Relaxed structures: P-3m1 PtTe2(0001) on P63/mmc WS2(0001)

4 cells of PtTe2(0001) on 7 of WS2(0001), with [1-210] along [5-4-10]; the film is strained by +3.6% and +3.6% in the plane and −5.3% along its normal. The learned potential PET-MAD placed the film on the substrate, for up to three pairs of terminations. DFT then relaxed up to 6 Å on each side of the interface, with the rest of the substrate held and the rest of the film rigid, and the same atoms of each slab alone.

The interface (12 Pt, 56 S, 24 Te and 28 W atoms), relaxed in r2SCAN+rVV10:
120
Lattice="-1.5837 8.2292 0 -6.3348 -5.4861 0 0 0 51.2" pbc="T T F"
S -6.334 -1.83 6.742
S -3.166 -1.83 6.742
S -4.75 0.913 6.742
S -1.583 0.913 6.742
S -6.334 3.656 6.742
S -3.166 3.656 6.742
S -1.583 6.4 6.742
W -6.335 -3.659 8.304
W -4.752 -0.916 8.304
W -1.584 -0.916 8.304
W -6.335 1.827 8.304
W -3.168 1.827 8.304
W -4.752 4.57 8.304
W -1.584 4.57 8.304
S -6.335 -1.829 9.866
S -3.167 -1.829 9.866
S -4.751 0.914 9.866
S -1.584 0.914 9.866
S -6.335 3.657 9.866
S -3.167 3.657 9.866
S -1.584 6.4 9.866
S -6.335 -3.657 12.919
S -4.751 -0.914 12.919
S -1.584 -0.914 12.919
S -6.335 1.829 12.919
S -3.167 1.829 12.919
S -4.751 4.572 12.919
S -1.584 4.572 12.919
W -6.335 -1.829 14.481
W -3.167 -1.829 14.481
W -4.751 0.914 14.481
W -1.584 0.914 14.481
W -6.335 3.657 14.481
W -3.167 3.657 14.481
W -1.584 6.401 14.481
S -6.335 -3.657 16.043
S -4.751 -0.914 16.043
S -1.584 -0.914 16.043
S -6.335 1.829 16.043
S -3.167 1.829 16.043
S -4.751 4.572 16.043
S -1.584 4.572 16.043
S -6.335 -1.829 19.129
S -3.167 -1.829 19.129
S -4.751 0.914 19.129
S -1.584 0.914 19.129
S -6.335 3.657 19.129
S -3.167 3.657 19.129
S -1.584 6.401 19.129
W -6.335 -3.657 20.691
W -4.751 -0.914 20.691
W -1.584 -0.914 20.691
W -6.335 1.829 20.691
W -3.167 1.829 20.691
W -4.751 4.572 20.691
W -1.584 4.572 20.691
S -6.335 -1.829 22.252
S -3.167 -1.829 22.252
S -4.751 0.914 22.252
S -1.584 0.914 22.252
S -6.335 3.657 22.252
S -3.167 3.657 22.252
S -1.584 6.401 22.252
S -6.327 -3.658 25.311
S -4.749 -0.913 25.307
S -1.578 -0.911 25.301
S -6.322 1.829 25.308
S -3.159 1.821 25.306
S -4.745 4.566 25.297
S -1.57 4.574 25.299
W -6.327 -1.829 26.872
W -3.164 -1.834 26.859
W -4.742 0.912 26.876
W -1.576 0.913 26.873
W -6.326 3.654 26.871
W -3.155 3.654 26.856
W -1.577 6.404 26.863
S -6.325 -3.659 28.443
S -4.741 -0.922 28.438
S -1.588 -0.922 28.421
S -6.329 1.828 28.44
S -3.155 1.834 28.436
S -4.73 4.565 28.412
S -1.581 4.583 28.419
Te -3.797 -3.233 31.812
Te -0.584 -0.494 31.805
Te -4.564 0.87 31.786
Te -1.38 3.584 31.806
Pt -6.143 -3.704 33.124
Pt -2.977 -0.951 33.09
Pt -6.929 0.409 33.09
Pt -3.772 3.156 33.085
Te -5.35 -1.418 34.388
Te -2.195 1.319 34.385
Te -6.142 2.681 34.383
Te -2.98 5.431 34.367
Te -3.754 -3.203 36.815
Te -0.586 -0.46 36.815
Te -4.545 0.911 36.815
Te -1.378 3.655 36.815
Pt -6.129 -3.661 38.101
Pt -2.961 -0.918 38.101
Pt -6.92 0.454 38.101
Pt -3.753 3.197 38.101
Te -5.335 -1.375 39.387
Te -2.168 1.368 39.387
Te -6.127 2.74 39.387
Te -2.96 5.483 39.387
Te -3.757 -3.209 41.913
Te -0.59 -0.466 41.913
Te -4.549 0.905 41.913
Te -1.381 3.648 41.913
Pt -6.131 -3.667 43.203
Pt -2.964 -0.924 43.203
Pt -6.923 0.448 43.203
Pt -3.756 3.191 43.203
Te -5.339 -1.382 44.501
Te -2.171 1.361 44.501
Te -6.13 2.733 44.501
Te -2.963 5.476 44.501

The strained slab of P-3m1 PtTe2(0001) alone (12 Pt and 24 Te atoms), relaxed in r2SCAN+rVV10:
36
Lattice="-1.5837 8.2292 0 -6.3348 -5.4861 0 0 0 25.92" pbc="T T F"
Te -4.564 0.84 6.603
Te -1.396 3.583 6.603
Te -5.356 4.955 6.603
Te -2.188 7.698 6.603
Pt -6.147 -3.73 7.91
Pt -2.98 -0.987 7.91
Pt -6.939 0.385 7.91
Pt -3.771 3.128 7.91
Te -5.359 -1.455 9.194
Te -2.191 1.288 9.194
Te -6.15 2.66 9.194
Te -2.983 5.402 9.194
Te -3.759 -3.248 11.678
Te -0.592 -0.505 11.678
Te -4.551 0.866 11.678
Te -1.383 3.61 11.678
Pt -6.134 -3.706 12.964
Pt -2.967 -0.963 12.964
Pt -6.926 0.409 12.964
Pt -3.758 3.152 12.964
Te -5.341 -1.42 14.25
Te -2.173 1.323 14.25
Te -6.133 2.695 14.25
Te -2.965 5.438 14.25
Te -3.762 -3.255 16.776
Te -0.595 -0.511 16.776
Te -4.554 0.86 16.776
Te -1.387 3.603 16.776
Pt -6.136 -3.712 18.065
Pt -2.969 -0.969 18.065
Pt -6.928 0.402 18.065
Pt -3.761 3.146 18.065
Te -5.344 -1.427 19.363
Te -2.177 1.316 19.363
Te -6.136 2.688 19.363
Te -2.968 5.431 19.363
